Relaxed structures from a DFT study of the Si vacancy at the Si core of the basal 90° Shockley partial in SiC (P63mc)

They can include metastable forms and reference structures, such as a clean host or a free molecule. Learned potentials proposed many of the starting structures, and made any amorphous part.

The defect in the dipole's cell (C448Si447), relaxed in r2SCAN:
895
Lattice="19.5527 -20.1928 -1.5565 17.7566 20.1928 1.5522 0 0 12.3107" pbc="T T T"
Si 8.977 -2.387 -0.186
C 8.892 -5.504 -0.062
C 17.565 -17.968 -0.006
Si 19.358 -17.344 -0.004
C 19.446 -15.45 -0.007
Si 15.929 -14.798 -0.003
Si 21.236 -14.824 -0.01
C 15.964 -12.908 -0.006
C 21.279 -12.921 -0.014
Si 14.199 -12.283 -0.006
Si 19.508 -12.288 -0.011
Si 24.851 -12.309 -0.023
C 14.202 -10.408 -0.01
C 19.521 -10.395 -0.012
C 24.866 -10.396 -0.019
Si 12.428 -9.794 -0.009
Si 17.742 -9.767 -0.011
Si 23.086 -9.75 -0.017
Si 28.433 -9.761 -0.022
C 12.413 -7.919 -0.016
C 17.725 -7.873 -0.012
C 23.085 -7.836 -0.018
C 28.444 -7.831 -0.018
Si 8.885 -7.353 -0.032
Si 14.173 -7.285 -0.011
Si 19.495 -7.239 -0.014
Si 24.869 -7.186 -0.021
Si 30.238 -7.21 -0.016
C 14.135 -5.408 -0.01
C 19.446 -5.348 -0.015
C 24.852 -5.263 -0.024
C 30.266 -5.294 -0.013
Si 10.648 -4.888 -0.019
Si 5.409 -4.811 -0.02
Si 15.88 -4.75 -0.01
Si 21.212 -4.701 -0.021
Si 32.085 -4.694 -0.011
Si 26.645 -4.585 -0.011
C 10.656 -3.057 -0.01
C 5.489 -2.925 -0.018
C 15.781 -2.858 -0.005
C 21.103 -2.806 -0.027
C 32.169 -2.79 -0.009
C 26.624 -2.591 -0.001
Si 13.995 -2.256 -0.001
Si 3.788 -2.238 0.012
Si 19.282 -2.197 -0.016
Si 24.712 -2.08 -0.037
Si 30.388 -2.118 -0.02
C 13.792 -0.368 0.023
C 19.081 -0.312 -0.012
C 35.997 -0.305 0.001
C 4.05 -0.345 0.074
Si 5.929 0.243 0.123
Si 11.996 0.227 0.069
C 27.466 2.172 0.188
C 27.087 0.782 0.85
Si 9.408 0.203 1.201
C 8.073 -3.027 1.362
Si 25.243 0.604 1.361
C 8.968 2.094 1.411
C 20.22 -17.98 1.538
Si 22.031 -17.363 1.539
C 22.113 -15.466 1.53
C 16.797 -15.435 1.535
Si 23.914 -14.851 1.521
Si 18.576 -14.81 1.531
C 13.323 -12.885 1.538
C 18.619 -12.913 1.529
C 23.95 -12.938 1.518
Si 16.852 -12.283 1.53
Si 22.175 -12.294 1.524
C 11.548 -10.413 1.533
C 16.859 -10.399 1.528
C 22.192 -10.391 1.522
C 27.539 -10.408 1.516
Si 9.772 -9.808 1.53
Si 15.083 -9.78 1.53
Si 20.41 -9.759 1.526
Si 25.761 -9.75 1.518
C 9.766 -7.943 1.515
C 15.066 -7.896 1.526
C 20.398 -7.857 1.524
C 25.766 -7.824 1.518
Si 11.532 -7.327 1.528
Si 16.828 -7.257 1.527
Si 22.176 -7.217 1.521
Si 27.55 -7.176 1.519
C 6.258 -5.455 1.517
C 11.513 -5.465 1.529
C 16.779 -5.372 1.527
C 22.136 -5.319 1.517
C 27.557 -5.244 1.521
Si 8.031 -4.877 1.458
Si 13.246 -4.789 1.528
Si 18.535 -4.725 1.524
Si 23.912 -4.654 1.51
Si 29.374 -4.63 1.527
C 2.886 -2.87 1.543
C 13.173 -2.898 1.538
C 18.424 -2.832 1.523
C 23.821 -2.753 1.492
C 29.431 -2.71 1.531
Si 6.373 -2.358 1.527
Si 11.4 -2.313 1.524
Si 16.62 -2.218 1.534
Si 21.975 -2.167 1.506
Si 33.115 -2.176 1.533
C 21.763 -0.283 1.494
C 33.343 -0.284 1.513
Si 19.935 0.332 1.519
Si 35.146 0.334 1.533
Si 29.872 0.418 1.528
C 14.388 2.176 1.546
C 19.738 2.222 1.534
C 24.907 2.412 1.549
Si 5.176 2.796 1.545
Si 10.754 2.755 1.513
Si 16.16 2.82 1.541
Si 21.479 2.869 1.535
C 5.244 4.697 1.535
C 10.688 4.658 1.528
C 16.07 4.711 1.539
C 21.398 4.754 1.545
Si 7.053 5.307 1.506
Si 12.47 5.314 1.536
Si 17.84 5.355 1.54
C 7.075 7.229 1.523
C 12.443 7.225 1.538
C 17.798 7.251 1.542
Si 10.654 7.852 1.534
Si 16.013 7.869 1.541
Si 21.341 7.892 1.547
C 10.658 9.771 1.538
C 16.007 9.764 1.542
C 21.328 9.769 1.544
C 26.644 9.776 1.545
Si 14.229 10.4 1.541
Si 19.558 10.398 1.544
Si 24.868 10.385 1.545
C 14.252 12.307 1.544
C 19.572 12.289 1.545
C 24.867 12.252 1.538
Si 16.04 12.929 1.545
Si 21.347 12.9 1.543
C 16.095 14.823 1.549
C 21.389 14.782 1.544
Si 27.638 -2.001 1.551
C 11.16 -0.422 1.59
C 1.335 -0.317 1.556
C 16.406 -0.332 1.55
Si 3.145 0.303 1.571
Si 14.58 0.283 1.578
C 3.346 2.194 1.553
C 30.077 2.292 1.59
Si 31.846 2.892 1.56
C 26.661 4.849 1.595
C 31.911 4.775 1.557
Si 23.146 5.414 1.558
Si 28.418 5.452 1.567
C 23.117 7.29 1.555
C 28.424 7.317 1.554
Si 26.65 7.915 1.559
Si 17.891 15.45 1.55
C 18.001 17.347 1.558
Si 16.251 17.993 1.556
C 28.024 -0.077 1.663
Si 26.656 2.994 1.653
C 6.744 -0.522 1.759
C 8.278 -0.527 2.471
Si 8.81 -2.358 2.905
C 24.493 -0.204 2.948
Si 8.884 -7.34 3.049
C 8.881 -5.48 3.021
C 24.842 -5.276 3.05
Si 10.621 -4.833 3.05
C 21.103 -2.807 3.046
C 26.586 -2.663 3.039
Si 24.711 -2.095 3.014
C 30.773 -0.246 3.019
Si 22.606 0.373 3.02
Si 7.94 2.718 2.971
C 7.952 4.641 3.024
C 17.56 -17.966 3.076
Si 19.354 -17.342 3.076
C 19.443 -15.449 3.072
Si 15.942 -14.784 3.076
Si 21.234 -14.823 3.068
C 15.973 -12.899 3.072
C 21.278 -12.92 3.063
Si 14.205 -12.28 3.076
Si 19.507 -12.288 3.067
Si 24.852 -12.31 3.054
C 14.206 -10.407 3.072
C 19.52 -10.395 3.065
C 24.867 -10.396 3.057
Si 12.431 -9.798 3.071
Si 17.741 -9.767 3.068
Si 23.085 -9.752 3.061
Si 28.432 -9.757 3.056
C 12.42 -7.929 3.063
C 17.724 -7.874 3.066
C 23.082 -7.839 3.06
C 28.441 -7.824 3.06
Si 14.176 -7.286 3.064
Si 19.494 -7.239 3.063
Si 24.863 -7.19 3.056
Si 30.234 -7.201 3.066
C 14.138 -5.408 3.063
C 19.445 -5.348 3.062
C 30.259 -5.279 3.073
Si 5.41 -4.817 3.067
Si 15.88 -4.747 3.066
Si 21.212 -4.701 3.055
Si 32.085 -4.695 3.071
Si 26.63 -4.6 3.051
C 5.495 -2.939 3.074
C 10.578 -2.938 3.055
C 15.779 -2.854 3.071
C 32.173 -2.8 3.078
Si 3.783 -2.247 3.083
Si 13.987 -2.249 3.081
Si 19.282 -2.197 3.058
Si 30.402 -2.106 3.074
C 13.708 -0.367 3.135
C 3.967 -0.349 3.113
C 19.075 -0.313 3.052
C 35.986 -0.302 3.084
Si 5.763 0.24 3.148
Si 0.492 0.321 3.099
Si 17.266 0.311 3.074
Si 32.532 0.359 3.058
C 6.064 2.131 3.068
C 11.665 2.118 3.084
C 17.079 2.204 3.075
C 22.361 2.254 3.076
C 32.697 2.251 3.091
Si 13.457 2.78 3.086
Si 18.833 2.843 3.072
Si 24.072 2.938 3.103
Si 34.472 2.867 3.086
Si 29.273 3.006 3.124
C 13.378 4.679 3.077
C 18.743 4.731 3.078
C 24.028 4.808 3.108
C 29.296 4.854 3.103
Si 9.757 5.277 3.062
Si 15.159 5.334 3.079
Si 20.501 5.376 3.082
Si 25.779 5.45 3.127
Si 31.065 5.435 3.096
C 9.756 7.207 3.071
C 15.122 7.237 3.08
C 20.463 7.265 3.084
C 25.768 7.315 3.103
Si 7.976 7.863 3.065
Si 13.333 7.858 3.079
Si 18.683 7.879 3.081
Si 23.993 7.909 3.093
Si 29.308 7.916 3.093
C 13.332 9.765 3.08
C 18.672 9.766 3.082
C 23.983 9.774 3.085
Si 11.554 10.416 3.078
Si 16.899 10.399 3.081
Si 22.211 10.393 3.083
C 11.571 12.339 3.082
C 16.919 12.297 3.083
C 22.217 12.273 3.082
Si 13.368 12.949 3.082
Si 18.699 12.919 3.084
Si 23.991 12.87 3.076
C 13.413 14.849 3.085
C 18.753 14.809 3.088
Si 20.538 15.429 3.086
Si 15.222 15.466 3.088
C 15.326 17.364 3.093
Si 18.907 17.98 3.098
Si 11.827 0.218 3.184
C 27.525 2.403 3.202
Si 27.872 0.595 3.495
Si 8.34 0.213 4.293
C 8.059 -3.007 4.496
C 21.722 -0.285 4.549
Si 29.958 0.539 4.503
C 8.795 2.081 4.501
C 20.217 -17.979 4.614
Si 22.027 -17.36 4.614
C 22.111 -15.464 4.605
C 16.794 -15.438 4.615
Si 18.574 -14.812 4.612
Si 23.913 -14.849 4.596
C 13.319 -12.894 4.615
C 18.618 -12.915 4.608
C 23.95 -12.938 4.594
Si 16.852 -12.284 4.612
Si 22.175 -12.295 4.601
C 11.549 -10.414 4.611
C 16.859 -10.399 4.609
C 22.191 -10.393 4.6
C 27.538 -10.409 4.592
Si 9.773 -9.81 4.606
Si 15.083 -9.778 4.61
Si 20.409 -9.76 4.604
Si 25.76 -9.751 4.596
C 9.767 -7.946 4.588
C 15.065 -7.893 4.606
C 20.397 -7.858 4.602
C 25.762 -7.826 4.596
Si 11.53 -7.325 4.593
Si 16.828 -7.257 4.605
Si 22.174 -7.218 4.599
Si 27.545 -7.175 4.599
C 6.258 -5.461 4.599
C 11.511 -5.46 4.583
C 16.779 -5.371 4.604
C 22.134 -5.319 4.595
C 27.536 -5.24 4.605
Si 8.023 -4.868 4.558
Si 13.253 -4.8 4.602
Si 18.535 -4.724 4.601
Si 23.912 -4.659 4.586
Si 29.339 -4.604 4.602
C 2.888 -2.864 4.623
C 13.188 -2.919 4.61
C 18.426 -2.831 4.599
C 23.824 -2.753 4.568
C 29.335 -2.633 4.604
Si 11.42 -2.366 4.625
Si 6.377 -2.299 4.61
Si 16.623 -2.217 4.608
Si 21.967 -2.165 4.581
Si 33.117 -2.176 4.612
C 1.349 -0.316 4.647
C 16.421 -0.331 4.613
C 33.329 -0.283 4.618
Si 14.607 0.285 4.634
Si 19.914 0.331 4.583
Si 35.136 0.336 4.625
Si 25.134 0.398 4.588
C 3.359 2.189 4.638
C 14.403 2.179 4.619
C 19.725 2.222 4.609
C 24.957 2.295 4.637
C 30.135 2.389 4.647
Si 10.685 2.683 4.596
Si 5.196 2.782 4.628
Si 16.167 2.823 4.615
Si 21.466 2.869 4.612
Si 31.883 2.934 4.635
C 10.654 4.618 4.607
C 5.251 4.687 4.615
C 16.074 4.713 4.616
C 21.393 4.755 4.621
C 31.934 4.806 4.632
Si 7.06 5.294 4.586
Si 12.453 5.294 4.613
Si 17.842 5.356 4.617
Si 23.139 5.423 4.633
C 7.078 7.222 4.6
C 12.435 7.214 4.615
C 17.8 7.252 4.62
C 23.114 7.296 4.63
C 28.423 7.317 4.635
Si 10.651 7.853 4.611
Si 16.014 7.869 4.618
Si 21.339 7.894 4.624
Si 26.649 7.915 4.639
C 10.656 9.772 4.614
C 16.007 9.764 4.619
C 21.327 9.77 4.622
C 26.643 9.775 4.624
Si 14.23 10.403 4.618
Si 19.557 10.398 4.622
Si 24.869 10.387 4.622
C 14.252 12.31 4.62
C 19.571 12.288 4.623
C 24.868 12.257 4.615
Si 16.041 12.93 4.622
Si 21.347 12.9 4.622
C 16.095 14.825 4.626
C 21.388 14.781 4.623
Si 17.891 15.452 4.628
C 18 17.35 4.635
Si 16.248 17.994 4.634
Si 27.385 -2.06 4.654
C 6.593 -0.402 4.689
Si 3.172 0.298 4.67
Si 26.663 2.989 4.714
C 26.656 4.845 4.673
Si 28.421 5.45 4.651
C 11.03 -0.536 4.834
C 26.896 -0.231 4.822
C 9.487 -0.555 5.511
Si 8.977 -2.387 5.97
Si 21.235 -14.825 6.146
C 15.964 -12.91 6.15
C 21.279 -12.922 6.142
Si 19.507 -12.289 6.145
Si 24.85 -12.31 6.132
C 14.203 -10.407 6.149
C 19.52 -10.396 6.143
C 24.865 -10.398 6.135
Si 12.428 -9.795 6.149
Si 17.742 -9.767 6.146
Si 23.083 -9.755 6.138
Si 28.433 -9.763 6.131
C 12.414 -7.919 6.14
C 17.724 -7.873 6.144
C 23.078 -7.843 6.138
C 28.443 -7.834 6.133
Si 8.885 -7.354 6.124
Si 14.174 -7.285 6.145
Si 19.494 -7.239 6.142
Si 24.859 -7.196 6.136
Si 30.235 -7.21 6.13
C 8.892 -5.504 6.094
C 14.136 -5.407 6.145
C 19.444 -5.348 6.14
C 24.832 -5.284 6.135
C 30.261 -5.294 6.125
Si 10.648 -4.888 6.137
Si 5.409 -4.811 6.136
Si 15.881 -4.749 6.145
Si 21.21 -4.701 6.134
Si 32.08 -4.693 6.14
C 10.657 -3.057 6.145
C 5.489 -2.925 6.138
C 15.784 -2.857 6.149
C 21.101 -2.805 6.127
C 32.157 -2.787 6.14
Si 19.28 -2.195 6.138
Si 24.65 -2.112 6.144
Si 30.368 -2.113 6.131
C 19.074 -0.31 6.138
C 24.234 -0.26 6.078
C 30.606 -0.221 6.117
Si 22.496 0.355 6.112
Si 32.465 0.368 6.146
C 11.692 2.119 6.139
C 22.344 2.25 6.146
Si 7.951 2.722 6.089
Si 13.47 2.792 6.149
C 7.955 4.644 6.123
Si 9.758 5.281 6.141
C 9.757 7.209 6.148
Si 7.976 7.863 6.142
C 17.56 -17.969 6.155
Si 19.355 -17.345 6.154
C 19.444 -15.451 6.151
Si 15.926 -14.802 6.154
Si 14.199 -12.282 6.153
Si 26.621 -4.622 6.166
C 26.565 -2.694 6.216
Si 13.997 -2.256 6.154
Si 3.788 -2.237 6.168
C 13.795 -0.367 6.178
C 4.05 -0.345 6.229
C 35.988 -0.303 6.161
Si 11.998 0.227 6.224
Si 0.483 0.322 6.174
Si 17.256 0.311 6.157
C 6.095 2.14 6.184
C 17.073 2.203 6.157
C 32.683 2.251 6.174
Si 18.829 2.841 6.153
Si 24.06 2.943 6.155
Si 29.257 2.943 6.201
Si 34.466 2.864 6.17
C 13.383 4.686 6.152
C 18.742 4.729 6.157
C 24.023 4.81 6.165
C 29.286 4.816 6.187
Si 15.162 5.337 6.154
Si 20.501 5.375 6.16
Si 25.778 5.444 6.204
Si 31.055 5.42 6.173
C 15.124 7.239 6.156
C 20.463 7.265 6.162
C 25.767 7.311 6.183
Si 13.334 7.857 6.153
Si 18.683 7.879 6.16
Si 23.993 7.907 6.17
Si 29.307 7.916 6.172
C 13.333 9.763 6.154
C 18.672 9.766 6.16
C 23.984 9.773 6.161
Si 11.555 10.413 6.152
Si 16.898 10.399 6.159
Si 22.211 10.393 6.161
C 11.573 12.332 6.153
C 16.919 12.298 6.161
C 22.217 12.272 6.159
Si 13.369 12.947 6.159
Si 18.7 12.92 6.162
Si 23.992 12.867 6.156
C 13.415 14.847 6.163
C 18.753 14.81 6.165
Si 20.539 15.431 6.165
Si 15.222 15.466 6.165
C 15.327 17.365 6.171
Si 18.909 17.981 6.178
Si 5.929 0.243 6.279
C 27.505 2.354 6.258
Si 27.156 0.539 6.549
Si 9.409 0.203 7.356
C 8.073 -3.028 7.518
Si 25.063 0.545 7.535
Si 8.031 -4.877 7.614
C 8.968 2.094 7.566
C 20.22 -17.981 7.694
Si 22.031 -17.363 7.695
C 22.112 -15.467 7.686
C 16.79 -15.44 7.692
Si 23.914 -14.852 7.676
Si 18.571 -14.812 7.688
C 13.317 -12.898 7.692
C 18.616 -12.916 7.685
C 23.95 -12.939 7.674
Si 16.849 -12.287 7.688
Si 22.175 -12.296 7.679
C 11.548 -10.417 7.689
C 16.858 -10.402 7.685
C 22.19 -10.394 7.678
C 27.539 -10.41 7.671
Si 9.773 -9.81 7.686
Si 15.083 -9.782 7.687
Si 20.408 -9.762 7.681
Si 25.76 -9.755 7.673
C 9.767 -7.945 7.67
C 15.066 -7.897 7.683
C 20.395 -7.861 7.68
C 25.763 -7.833 7.674
Si 11.532 -7.327 7.684
Si 16.828 -7.258 7.683
Si 22.171 -7.223 7.677
Si 27.551 -7.194 7.677
C 6.258 -5.455 7.673
C 11.513 -5.465 7.685
C 16.779 -5.371 7.683
C 22.126 -5.327 7.675
C 27.56 -5.277 7.683
Si 13.247 -4.789 7.683
Si 18.535 -4.724 7.68
Si 23.9 -4.672 7.674
Si 29.386 -4.668 7.679
C 2.885 -2.87 7.698
C 13.174 -2.897 7.693
C 18.425 -2.83 7.68
C 23.79 -2.776 7.674
C 29.452 -2.772 7.684
Si 6.373 -2.358 7.682
Si 11.401 -2.313 7.68
Si 16.621 -2.217 7.69
Si 21.951 -2.169 7.673
Si 33.111 -2.178 7.684
Si 27.657 -2.105 7.731
C 11.161 -0.422 7.745
C 1.335 -0.317 7.711
C 16.409 -0.331 7.708
C 21.703 -0.288 7.671
C 33.32 -0.284 7.683
Si 3.145 0.302 7.726
Si 14.582 0.284 7.734
Si 19.906 0.331 7.685
Si 35.134 0.334 7.695
Si 29.856 0.387 7.724
C 3.345 2.194 7.709
C 14.388 2.176 7.702
C 19.727 2.222 7.691
C 30.06 2.275 7.738
C 24.896 2.393 7.706
Si 5.176 2.796 7.7
Si 10.754 2.755 7.668
Si 16.16 2.82 7.697
Si 21.469 2.869 7.689
Si 31.833 2.884 7.717
C 5.244 4.697 7.69
C 10.688 4.658 7.683
C 16.07 4.711 7.695
C 21.395 4.754 7.7
C 31.908 4.77 7.712
Si 7.053 5.307 7.661
Si 12.47 5.313 7.691
Si 17.84 5.355 7.696
Si 23.143 5.415 7.709
Si 28.419 5.444 7.725
C 7.075 7.229 7.678
C 12.444 7.224 7.693
C 17.799 7.251 7.698
C 23.116 7.291 7.707
C 28.423 7.312 7.711
Si 10.654 7.852 7.688
Si 16.013 7.869 7.696
Si 21.34 7.892 7.702
Si 26.65 7.91 7.719
C 10.658 9.77 7.69
C 16.007 9.764 7.697
C 21.328 9.769 7.7
C 26.643 9.773 7.702
Si 14.229 10.4 7.695
Si 19.558 10.398 7.699
Si 24.868 10.383 7.7
C 14.252 12.307 7.697
C 19.572 12.289 7.7
C 24.867 12.251 7.693
Si 16.04 12.929 7.7
Si 21.348 12.9 7.699
C 16.095 14.824 7.703
C 21.389 14.782 7.7
Si 17.89 15.451 7.705
C 17.999 17.348 7.712
Si 16.249 17.994 7.71
Si 26.654 2.972 7.797
C 26.659 4.835 7.754
C 6.744 -0.522 7.915
C 28.093 -0.26 7.937
C 8.278 -0.527 8.626
Si 8.81 -2.358 9.061
C 24.416 -0.229 9.129
Si 7.94 2.718 9.126
C 17.557 -17.969 9.23
Si 19.352 -17.344 9.23
C 19.442 -15.451 9.227
Si 15.929 -14.796 9.232
Si 21.233 -14.824 9.223
C 15.966 -12.908 9.228
C 21.278 -12.921 9.219
Si 14.198 -12.29 9.232
Si 19.506 -12.289 9.223
Si 24.853 -12.312 9.21
C 14.204 -10.414 9.227
C 19.52 -10.397 9.221
C 24.867 -10.399 9.213
Si 12.431 -9.8 9.225
Si 17.741 -9.769 9.223
Si 23.084 -9.756 9.216
Si 28.433 -9.764 9.212
C 12.42 -7.93 9.218
C 17.723 -7.875 9.222
C 23.079 -7.844 9.215
C 28.444 -7.837 9.218
Si 8.885 -7.341 9.204
Si 14.176 -7.286 9.22
Si 19.493 -7.24 9.22
Si 24.861 -7.2 9.213
Si 30.239 -7.22 9.219
C 8.881 -5.48 9.177
C 14.138 -5.408 9.218
C 19.443 -5.35 9.219
C 24.837 -5.29 9.211
C 30.273 -5.312 9.223
Si 5.41 -4.817 9.222
Si 10.621 -4.833 9.205
Si 15.88 -4.747 9.222
Si 21.208 -4.703 9.215
Si 32.091 -4.705 9.223
Si 26.629 -4.633 9.21
C 5.495 -2.939 9.229
C 10.578 -2.937 9.21
C 15.779 -2.853 9.227
C 21.095 -2.81 9.215
C 32.187 -2.808 9.229
C 26.59 -2.704 9.201
Si 3.783 -2.247 9.237
Si 13.987 -2.249 9.237
Si 19.278 -2.197 9.221
Si 24.699 -2.11 9.182
Si 30.419 -2.136 9.221
C 19.071 -0.313 9.226
C 30.729 -0.256 9.226
C 35.986 -0.304 9.239
Si 17.264 0.311 9.238
Si 22.573 0.364 9.189
Si 32.504 0.356 9.236
C 6.064 2.131 9.223
C 11.665 2.118 9.239
C 17.077 2.204 9.234
C 22.352 2.251 9.229
Si 13.457 2.78 9.242
Si 18.832 2.843 9.23
Si 34.46 2.863 9.245
Si 24.057 2.956 9.246
C 7.952 4.641 9.179
C 13.379 4.679 9.233
C 18.743 4.731 9.235
Si 9.758 5.277 9.217
Si 15.159 5.333 9.235
Si 20.501 5.377 9.238
C 9.757 7.206 9.226
C 15.123 7.237 9.235
C 20.463 7.265 9.24
Si 7.976 7.861 9.22
Si 13.334 7.857 9.234
Si 18.683 7.879 9.237
Si 23.995 7.903 9.249
Si 29.305 7.909 9.25
C 13.333 9.764 9.234
C 18.672 9.766 9.237
C 23.985 9.77 9.24
Si 11.554 10.413 9.23
Si 16.898 10.399 9.236
Si 22.212 10.391 9.239
C 11.571 12.334 9.23
C 16.918 12.297 9.238
C 22.218 12.272 9.237
Si 13.367 12.947 9.234
Si 18.699 12.919 9.239
Si 23.992 12.869 9.231
C 13.413 14.847 9.235
C 18.752 14.809 9.242
Si 20.538 15.429 9.241
Si 15.221 15.466 9.241
C 15.324 17.365 9.245
C 13.709 -0.367 9.291
C 3.968 -0.349 9.268
Si 5.763 0.24 9.302
Si 11.827 0.218 9.34
Si 0.492 0.32 9.254
C 32.678 2.245 9.252
C 27.501 2.318 9.347
Si 29.235 2.953 9.275
C 24.022 4.818 9.258
C 29.282 4.819 9.26
Si 25.785 5.427 9.29
Si 31.05 5.416 9.251
C 25.771 7.3 9.264
Si 18.906 17.98 9.252
Si 27.611 0.384 9.748
Si 8.34 0.213 10.448
Si 25.243 0.497 10.642
C 23.95 -12.938 10.75
C 27.539 -10.411 10.749
C 9.767 -7.947 10.743
Si 11.53 -7.325 10.747
C 11.511 -5.46 10.738
Si 8.023 -4.868 10.712
Si 23.915 -4.657 10.747
C 8.059 -3.007 10.651
C 23.833 -2.752 10.737
Si 21.974 -2.168 10.745
Si 27.564 -2.105 10.717
C 21.747 -0.287 10.735
Si 29.849 0.491 10.704
C 8.795 2.081 10.657
Si 7.06 5.293 10.741
C 20.219 -17.979 10.767
Si 22.028 -17.36 10.768
C 22.112 -15.465 10.76
C 16.791 -15.441 10.769
Si 18.573 -14.813 10.766
Si 23.914 -14.849 10.751
C 13.31 -12.908 10.771
C 18.617 -12.916 10.763
Si 16.85 -12.286 10.765
Si 22.175 -12.294 10.757
C 11.548 -10.416 10.764
C 16.858 -10.401 10.763
C 22.191 -10.392 10.757
Si 9.773 -9.81 10.76
Si 15.083 -9.78 10.763
Si 20.41 -9.76 10.759
Si 25.761 -9.753 10.752
C 15.065 -7.894 10.76
C 20.398 -7.857 10.758
C 25.765 -7.829 10.753
Si 16.827 -7.257 10.76
Si 22.176 -7.218 10.754
Si 27.549 -7.183 10.756
C 6.258 -5.461 10.754
C 16.778 -5.372 10.76
C 22.137 -5.318 10.752
C 27.552 -5.249 10.758
Si 13.252 -4.8 10.757
Si 18.533 -4.725 10.758
Si 29.371 -4.645 10.754
C 2.888 -2.864 10.778
C 13.187 -2.919 10.765
C 18.422 -2.833 10.76
C 29.416 -2.715 10.751
Si 11.419 -2.366 10.78
Si 6.377 -2.299 10.765
Si 16.621 -2.218 10.766
Si 33.123 -2.18 10.768
C 6.593 -0.403 10.844
C 1.351 -0.317 10.801
C 16.419 -0.332 10.774
C 33.336 -0.288 10.774
Si 3.173 0.298 10.825
Si 14.605 0.285 10.792
Si 19.926 0.331 10.756
Si 35.139 0.333 10.78
C 3.36 2.188 10.792
C 14.403 2.179 10.775
C 19.73 2.221 10.768
C 24.927 2.342 10.776
C 30.082 2.338 10.809
Si 10.685 2.683 10.752
Si 5.197 2.782 10.784
Si 16.168 2.823 10.773
Si 21.47 2.869 10.768
Si 31.845 2.907 10.792
C 10.655 4.617 10.763
C 5.251 4.687 10.77
C 16.074 4.713 10.772
C 21.394 4.755 10.777
C 26.667 4.797 10.845
C 31.914 4.784 10.789
Si 12.453 5.293 10.769
Si 17.842 5.356 10.774
Si 23.138 5.427 10.788
Si 28.417 5.426 10.807
C 7.078 7.221 10.756
C 12.436 7.213 10.77
C 17.8 7.252 10.776
C 23.112 7.298 10.786
C 28.422 7.3 10.791
Si 10.652 7.852 10.766
Si 16.014 7.869 10.774
Si 21.338 7.895 10.78
Si 26.652 7.91 10.794
C 10.658 9.77 10.769
C 16.007 9.764 10.774
C 21.327 9.771 10.777
C 26.644 9.771 10.778
Si 14.23 10.402 10.773
Si 19.557 10.398 10.777
Si 24.87 10.384 10.777
C 14.251 12.309 10.775
C 19.571 12.288 10.778
C 24.869 12.255 10.77
Si 16.04 12.93 10.777
Si 21.347 12.899 10.777
C 16.094 14.825 10.78
C 21.388 14.78 10.778
Si 17.89 15.451 10.782
C 17.999 17.35 10.79
Si 16.247 17.993 10.788
Si 26.664 2.916 10.883
C 11.03 -0.536 10.989
C 9.486 -0.555 11.666
C 24.435 -0.212 12.205
Si 7.951 2.722 12.245
C 30.619 -0.229 12.264
Si 0.488 0.322 12.327
Si 17.259 0.311 12.315
Si 22.597 0.37 12.256
Si 32.472 0.363 12.294
C 6.095 2.14 12.339
C 11.692 2.119 12.295
C 17.077 2.203 12.313
C 32.676 2.247 12.325
C 22.361 2.254 12.302
Si 13.469 2.792 12.305
Si 18.834 2.841 12.309
Si 34.462 2.862 12.322
Si 24.064 2.963 12.311
C 7.955 4.644 12.279
C 13.383 4.686 12.308
C 18.744 4.73 12.313
C 24.024 4.822 12.322
C 29.261 4.777 12.346
Si 9.758 5.281 12.297
Si 15.162 5.337 12.309
Si 20.502 5.376 12.316
Si 31.04 5.399 12.33
C 9.758 7.209 12.304
C 15.124 7.239 12.311
C 20.463 7.265 12.318
C 25.769 7.309 12.334
Si 7.977 7.862 12.298
Si 13.334 7.857 12.308
Si 18.683 7.879 12.315
Si 23.994 7.906 12.325
Si 29.305 7.913 12.325
C 13.334 9.763 12.31
C 18.672 9.766 12.315
C 23.984 9.772 12.317
Si 11.556 10.411 12.31
Si 16.898 10.399 12.314
Si 22.211 10.392 12.316
C 11.575 12.329 12.314
C 16.918 12.298 12.316
C 22.218 12.272 12.315
Si 13.369 12.945 12.316
Si 18.699 12.92 12.317
Si 23.992 12.866 12.31
C 13.417 14.845 12.32
C 18.752 14.81 12.32
Si 20.538 15.431 12.32
Si 15.224 15.465 12.321
C 15.331 17.363 12.327
Si 18.909 17.98 12.332
Si 29.218 2.887 12.375
Si 25.782 5.441 12.356
